Relaxed surfaces of Ti3S4 (P63/m)

Miller indices refer to the conventional cell with roughly a = 9.5 Å, c = 3.4 Å. A slab's termination, or an adsorbate's site, needn't be the most stable one. Unless it was free, the lattice is the bulk crystal's, which may come from another functional.

A (11-20) slab (16 S and 12 Ti atoms), relaxed in r2SCAN:
28
Lattice="3.412 0 0 0 16.4128 0 0 0 24.176" pbc="T T F"
S 0.853 10.8 7.226
S 0.853 7.601 8.194
Ti 2.559 9.316 8.243
Ti 2.559 12.141 8.512
S 0.853 3.303 8.595
S 0.853 13.739 9.187
Ti 0.853 5.477 9.347
S 2.559 10.521 10.25
Ti 2.559 3.024 10.325
S 2.559 0.455 10.519
S 2.559 5.429 10.931
Ti 0.853 12.113 10.991
Ti 0.853 15.317 11.293
S 2.559 13.623 12.03
S 0.853 2.79 12.146
Ti 2.559 1.096 12.882
Ti 2.559 4.3 13.185
S 0.853 10.984 13.245
S 0.853 15.958 13.657
S 0.853 5.892 13.926
Ti 0.853 13.389 13.851
Ti 2.559 10.936 14.829
S 2.559 2.674 14.989
S 2.559 13.11 15.581
Ti 0.853 4.272 15.664
Ti 0.853 7.097 15.933
S 2.559 8.811 15.982
S 2.559 5.613 16.95

A (11-20) slab with Cl added as an adsorbate (1 Cl, 32 S and 24 Ti atoms), relaxed in r2SCAN with the first 30 atoms held:
57
Lattice="6.824 0 0 0 16.4128 0 0 0 24.176" pbc="T T F"
S 0.853 10.8 5.976
S 4.265 10.8 5.976
S 0.853 7.601 6.944
S 4.265 7.601 6.944
Ti 2.559 9.316 6.993
Ti 5.971 9.316 6.993
S 0.853 3.303 7.345
S 4.265 3.303 7.345
Ti 2.559 12.141 7.262
Ti 5.971 12.141 7.262
S 0.853 13.739 7.937
S 4.265 13.739 7.937
Ti 0.853 5.477 8.097
Ti 4.265 5.477 8.097
S 2.559 10.521 9
S 5.971 10.521 9
Ti 2.559 3.024 9.075
Ti 5.971 3.024 9.075
S 2.559 0.455 9.269
S 5.971 0.455 9.269
S 2.559 5.429 9.681
S 5.971 5.429 9.681
Ti 0.853 12.113 9.741
Ti 4.265 12.113 9.741
Ti 0.853 15.317 10.043
Ti 4.265 15.317 10.043
S 2.559 13.623 10.78
S 5.971 13.623 10.78
S 0.853 2.79 10.896
S 4.265 2.79 10.896
Ti 2.568 1.116 11.622
Ti 5.962 1.116 11.622
Ti 2.554 4.269 11.932
Ti 5.976 4.269 11.932
S 0.853 11.121 12.06
S 4.265 11.106 12.315
S 0.853 16.021 12.396
S 4.265 16.009 12.4
Ti 0.853 13.528 12.584
Ti 4.265 13.493 12.632
S 0.853 5.837 12.661
S 4.265 5.825 12.655
S 2.56 2.645 13.738
S 5.97 2.645 13.738
Ti 2.302 11.114 13.857
Ti 6.228 11.114 13.857
S 2.588 8.652 14.318
S 5.942 8.652 14.318
S 2.567 13.431 14.289
S 5.963 13.431 14.289
Ti 0.853 4.24 14.422
Ti 4.265 4.236 14.425
Ti 4.265 7.036 14.635
Ti 0.853 7.053 14.642
S 2.555 5.552 15.706
S 5.975 5.552 15.706
Cl 0.853 11.031 15.782

A (11-20) slab with Cl added as an adsorbate (1 Cl, 32 S and 24 Ti atoms), relaxed in r2SCAN with the first 30 atoms held:
57
Lattice="6.824 0 0 0 16.4128 0 0 0 24.176" pbc="T T F"
S 0.853 10.8 5.976
S 4.265 10.8 5.976
S 0.853 7.601 6.944
S 4.265 7.601 6.944
Ti 2.559 9.316 6.993
Ti 5.971 9.316 6.993
S 0.853 3.303 7.345
S 4.265 3.303 7.345
Ti 2.559 12.141 7.262
Ti 5.971 12.141 7.262
S 0.853 13.739 7.937
S 4.265 13.739 7.937
Ti 0.853 5.477 8.097
Ti 4.265 5.477 8.097
S 2.559 10.521 9
S 5.971 10.521 9
Ti 2.559 3.024 9.075
Ti 5.971 3.024 9.075
S 2.559 0.455 9.269
S 5.971 0.455 9.269
S 2.559 5.429 9.681
S 5.971 5.429 9.681
Ti 0.853 12.113 9.741
Ti 4.265 12.113 9.741
Ti 0.853 15.317 10.043
Ti 4.265 15.317 10.043
S 2.559 13.623 10.78
S 5.971 13.623 10.78
S 0.853 2.79 10.896
S 4.265 2.79 10.896
Ti 2.559 1.11 11.636
Ti 5.971 1.119 11.62
Ti 2.559 4.285 11.925
Ti 5.971 4.259 11.921
S 0.875 11.096 12.141
S 4.243 11.096 12.141
S 0.836 16.007 12.401
S 4.282 16.007 12.401
S 0.823 5.841 12.62
S 4.295 5.841 12.62
Ti 0.854 13.492 12.608
Ti 4.264 13.492 12.608
S 5.971 2.677 13.748
Ti 5.971 11.016 13.694
S 2.559 2.686 13.755
S 2.559 8.583 13.752
Ti 2.559 11.099 13.929
S 2.559 13.492 14.247
S 5.971 13.244 14.331
Ti 0.843 4.296 14.412
Ti 4.275 4.296 14.412
Ti 0.894 7.139 14.553
Ti 4.224 7.139 14.553
S 5.971 8.823 14.754
S 5.971 5.62 15.634
S 2.559 5.709 15.663
Cl 2.559 10.835 16.168

A (11-20) slab with OH added as an adsorbate (1 H, 1 O, 32 S and 24 Ti atoms), relaxed in r2SCAN with the first 30 atoms held:
58
Lattice="6.824 0 0 0 16.4128 0 0 0 24.176" pbc="T T F"
S 0.853 10.8 5.976
S 4.265 10.8 5.976
S 0.853 7.601 6.944
S 4.265 7.601 6.944
Ti 2.559 9.316 6.993
Ti 5.971 9.316 6.993
S 0.853 3.303 7.345
S 4.265 3.303 7.345
Ti 2.559 12.141 7.262
Ti 5.971 12.141 7.262
S 0.853 13.739 7.937
S 4.265 13.739 7.937
Ti 0.853 5.477 8.097
Ti 4.265 5.477 8.097
S 2.559 10.521 9
S 5.971 10.521 9
Ti 2.559 3.024 9.075
Ti 5.971 3.024 9.075
S 2.559 0.455 9.269
S 5.971 0.455 9.269
S 2.559 5.429 9.681
S 5.971 5.429 9.681
Ti 0.853 12.113 9.741
Ti 4.265 12.113 9.741
Ti 0.853 15.317 10.043
Ti 4.265 15.317 10.043
S 2.559 13.623 10.78
S 5.971 13.623 10.78
S 0.853 2.79 10.896
S 4.265 2.79 10.896
Ti 2.565 1.111 11.623
Ti 5.965 1.111 11.623
Ti 2.556 4.274 11.936
Ti 5.974 4.274 11.936
S 0.852 11.075 12.033
S 4.264 11.074 12.27
S 0.853 16.004 12.393
S 4.265 16.001 12.4
Ti 0.853 13.48 12.591
Ti 4.265 13.488 12.62
S 0.853 5.844 12.672
S 4.265 5.836 12.669
S 2.56 2.64 13.736
S 5.971 2.64 13.736
Ti 2.344 11.131 13.805
Ti 6.184 11.131 13.806
S 2.571 13.402 14.316
S 5.96 13.402 14.316
Ti 0.854 4.229 14.419
Ti 4.266 4.226 14.424
S 2.593 8.675 14.443
S 5.939 8.675 14.444
Ti 0.855 7.041 14.666
Ti 4.266 7.02 14.668
O 0.853 10.961 15.138
S 2.554 5.541 15.718
S 5.978 5.541 15.717
H 0.854 10.158 15.672

A (11-20) slab (32 S and 24 Ti atoms), relaxed in r2SCAN with the first 30 atoms held:
56
Lattice="6.824 0 0 0 16.4128 0 0 0 24.176" pbc="T T F"
S 0.853 10.8 5.976
S 4.265 10.8 5.976
S 0.853 7.601 6.944
S 4.265 7.601 6.944
Ti 2.559 9.316 6.993
Ti 5.971 9.316 6.993
S 0.853 3.303 7.345
S 4.265 3.303 7.345
Ti 2.559 12.141 7.262
Ti 5.971 12.141 7.262
S 0.853 13.739 7.937
S 4.265 13.739 7.937
Ti 0.853 5.477 8.097
Ti 4.265 5.477 8.097
S 2.559 10.521 9
S 5.971 10.521 9
Ti 2.559 3.024 9.075
Ti 5.971 3.024 9.075
S 2.559 0.455 9.269
S 5.971 0.455 9.269
S 2.559 5.429 9.681
S 5.971 5.429 9.681
Ti 0.853 12.113 9.741
Ti 4.265 12.113 9.741
Ti 0.853 15.317 10.043
Ti 4.265 15.317 10.043
S 2.559 13.623 10.78
S 5.971 13.623 10.78
S 0.853 2.79 10.896
S 4.265 2.79 10.896
Ti 2.561 1.094 11.634
Ti 5.968 1.094 11.633
Ti 2.562 4.3 11.937
Ti 5.968 4.299 11.936
S 0.851 10.991 11.944
S 4.263 10.98 12.056
S 0.853 15.959 12.406
S 4.265 15.958 12.41
Ti 0.853 13.387 12.593
Ti 4.266 13.398 12.607
S 0.853 5.886 12.674
S 4.265 5.89 12.681
Ti 2.456 10.93 13.593
Ti 6.068 10.933 13.593
S 2.561 2.669 13.739
S 5.97 2.668 13.738
S 2.558 13.114 14.328
S 5.974 13.117 14.329
Ti 0.853 4.263 14.414
Ti 4.266 4.265 14.417
Ti 0.854 7.08 14.684
Ti 4.267 7.086 14.694
S 2.557 8.792 14.727
S 5.978 8.794 14.726
S 2.559 5.598 15.708
S 5.973 5.598 15.709

A (30-31) slab (32 S and 24 Ti atoms), relaxed in r2SCAN:
56
Lattice="9.476 0 0 4.738 13.1195 0 0 0 23.9904" pbc="T T F"
S 6.099 11.943 7.362
S 7.502 0.261 8.082
S 4.746 9.009 8.153
Ti 13.316 11.302 8.335
S 3.269 4.554 8.513
Ti 2.818 0.151 8.621
Ti 4.209 6.711 8.723
S 6.41 6.093 8.972
S 4.724 1.598 9.157
Ti 5.415 3.97 9.335
S 11.408 10.275 9.331
Ti 6.402 10.56 9.278
S 1.183 1.546 9.46
Ti 10.565 12.461 9.541
S 7.538 3.081 10.243
S 8.325 11.669 10.182
Ti 8.398 0.841 10.279
Ti 2.954 2.864 10.407
Ti 3.943 9.323 10.523
S 4.705 11.695 10.46
S 3.126 7.099 10.742
S 6.295 8.919 11.144
Ti 5.5 6.634 11.196
Ti 6.566 13.078 11.25
Ti 5.741 2 11.495
S 4.694 4.277 11.536
S 10.741 4.133 11.682
S 11.379 12.921 11.659
S 3.473 1.382 12.309
S 7.573 5.714 12.331
S 9.52 1.238 12.455
Ti 8.473 3.515 12.496
Ti 2.91 5.557 12.74
S 12.657 9.716 12.846
Ti 13.452 12.001 12.794
S 6.35 11.536 13.248
S 4.771 6.939 13.531
Ti 5.533 9.312 13.467
Ti 1.784 2.652 13.583
S 6.676 2.435 13.747
Ti 5.816 4.674 13.711
S 10.627 6.965 13.809
Ti 8.387 6.174 14.45
S 3.555 3.969 14.531
Ti 8.799 1.545 14.655
Ti 3.074 8.075 14.713
S 7.544 8.36 14.659
S 9.49 3.917 14.833
S 12.541 12.541 15.018
Ti 5.267 11.924 15.267
Ti 11.396 5.365 15.37
S 1.469 0.961 15.477
Ti 5.636 7.333 15.656
S 4.73 9.625 15.838
S 6.712 5.254 15.908
S 3.377 6.691 16.629

A (30-31) slab with Cl added as an adsorbate (1 Cl, 32 S and 24 Ti atoms), relaxed in r2SCAN with the first 28 atoms held:
57
Lattice="9.476 0 0 4.738 13.1195 0 0 0 23.9904" pbc="T T F"
S 6.099 11.943 6.112
S 7.502 0.261 6.832
S 4.746 9.009 6.903
Ti 13.316 11.302 7.085
S 3.269 4.554 7.263
Ti 2.818 0.151 7.371
Ti 4.209 6.711 7.473
S 6.41 6.093 7.722
S 4.724 1.598 7.907
Ti 6.402 10.56 8.028
Ti 5.415 3.97 8.085
S 11.408 10.275 8.081
S 1.183 1.546 8.21
Ti 10.565 12.461 8.291
S 8.325 11.669 8.932
Ti 8.398 0.841 9.029
S 7.538 3.081 8.993
Ti 2.954 2.864 9.157
S 4.705 11.695 9.21
Ti 3.943 9.323 9.273
S 3.126 7.099 9.492
Ti 5.5 6.634 9.946
S 6.295 8.919 9.894
Ti 6.566 13.078 10
Ti 5.741 2 10.245
S 4.694 4.277 10.286
S 10.741 4.133 10.432
S 11.379 12.921 10.409
S 3.476 1.385 11.065
S 9.519 1.24 11.198
Ti 8.463 3.504 11.231
S 7.561 5.718 11.191
Ti 2.91 5.558 11.465
Ti 13.451 12.013 11.543
S 12.667 9.723 11.589
S 6.349 11.54 12.001
Ti 5.549 9.306 12.222
Ti 1.782 2.647 12.322
S 4.761 6.942 12.279
S 6.654 2.434 12.492
Ti 5.78 4.682 12.489
S 10.651 6.931 12.505
S 3.467 4.048 13.327
Ti 8.785 1.526 13.393
Ti 8.43 6.18 13.426
S 7.53 8.364 13.409
S 9.465 3.873 13.544
Ti 3.073 8.098 13.467
S 12.53 12.528 13.767
Ti 5.265 11.931 14.019
S 1.463 0.962 14.215
Ti 11.25 5.468 14.25
Ti 5.636 7.336 14.412
S 4.731 9.644 14.582
S 6.592 5.199 14.669
S 3.444 6.733 15.344
Cl 9.551 6.424 15.682

A (30-31) slab with OH added as an adsorbate (1 H, 1 O, 32 S and 24 Ti atoms), relaxed in r2SCAN with the first 28 atoms held:
58
Lattice="9.476 0 0 4.738 13.1195 0 0 0 23.9904" pbc="T T F"
S 6.099 11.943 6.112
S 7.502 0.261 6.832
S 4.746 9.009 6.903
Ti 13.316 11.302 7.085
S 3.269 4.554 7.263
Ti 2.818 0.151 7.371
Ti 4.209 6.711 7.473
S 6.41 6.093 7.722
S 4.724 1.598 7.907
Ti 6.402 10.56 8.028
Ti 5.415 3.97 8.085
S 11.408 10.275 8.081
S 1.183 1.546 8.21
Ti 10.565 12.461 8.291
S 8.325 11.669 8.932
Ti 8.398 0.841 9.029
S 7.538 3.081 8.993
Ti 2.954 2.864 9.157
S 4.705 11.695 9.21
Ti 3.943 9.323 9.273
S 3.126 7.099 9.492
Ti 5.5 6.634 9.946
S 6.295 8.919 9.894
Ti 6.566 13.078 10
Ti 5.741 2 10.245
S 4.694 4.277 10.286
S 10.741 4.133 10.432
S 11.379 12.921 10.409
S 3.476 1.386 11.068
S 9.517 1.241 11.196
Ti 8.452 3.494 11.227
S 7.551 5.714 11.228
Ti 2.911 5.557 11.448
Ti 13.455 12.02 11.546
S 12.665 9.733 11.579
S 6.351 11.538 12.002
Ti 5.545 9.305 12.228
Ti 1.78 2.647 12.319
S 4.756 6.941 12.281
S 10.638 6.949 12.442
S 6.641 2.43 12.495
Ti 5.764 4.674 12.503
S 3.441 4.063 13.341
Ti 8.771 1.514 13.388
Ti 3.058 8.11 13.433
S 9.448 3.859 13.54
Ti 8.426 6.199 13.489
S 7.52 8.366 13.476
S 12.517 12.521 13.768
Ti 5.256 11.93 14.015
S 1.45 0.961 14.22
Ti 11.175 5.507 14.206
Ti 5.587 7.329 14.427
S 4.71 9.644 14.581
S 6.573 5.207 14.705
O 9.576 6.244 15.213
S 3.327 6.779 15.356
H 9.637 7.019 15.779

A (30-31) slab with OH added as an adsorbate (1 H, 1 O, 32 S and 24 Ti atoms), relaxed in r2SCAN with the first 28 atoms held:
58
Lattice="9.476 0 0 4.738 13.1195 0 0 0 23.9904" pbc="T T F"
S 6.099 11.943 6.112
S 7.502 0.261 6.832
S 4.746 9.009 6.903
Ti 13.316 11.302 7.085
S 3.269 4.554 7.263
Ti 2.818 0.151 7.371
Ti 4.209 6.711 7.473
S 6.41 6.093 7.722
S 4.724 1.598 7.907
Ti 6.402 10.56 8.028
Ti 5.415 3.97 8.085
S 11.408 10.275 8.081
S 1.183 1.546 8.21
Ti 10.565 12.461 8.291
S 8.325 11.669 8.932
Ti 8.398 0.841 9.029
S 7.538 3.081 8.993
Ti 2.954 2.864 9.157
S 4.705 11.695 9.21
Ti 3.943 9.323 9.273
S 3.126 7.099 9.492
Ti 5.5 6.634 9.946
S 6.295 8.919 9.894
Ti 6.566 13.078 10
Ti 5.741 2 10.245
S 4.694 4.277 10.286
S 10.741 4.133 10.432
S 11.379 12.921 10.409
S 3.484 1.378 11.063
S 9.52 1.24 11.191
Ti 8.448 3.478 11.208
S 7.566 5.707 11.217
Ti 2.904 5.566 11.464
Ti 13.456 12.023 11.546
S 12.659 9.734 11.579
S 6.351 11.539 11.999
Ti 5.536 9.309 12.223
Ti 1.794 2.627 12.304
S 4.756 6.94 12.28
S 6.644 2.434 12.497
Ti 5.785 4.689 12.509
S 10.639 6.969 12.457
S 3.444 4.058 13.339
Ti 8.778 1.507 13.378
Ti 3.063 8.115 13.442
S 7.522 8.396 13.425
S 9.468 3.841 13.525
Ti 8.447 6.253 13.46
S 12.519 12.52 13.774
Ti 5.26 11.931 14.014
S 1.459 0.958 14.219
Ti 11.205 5.523 14.221
Ti 5.614 7.342 14.413
S 4.72 9.646 14.581
S 6.623 5.23 14.711
O 9.573 6.274 15.167
S 3.373 6.766 15.353
H 9.178 5.914 15.967
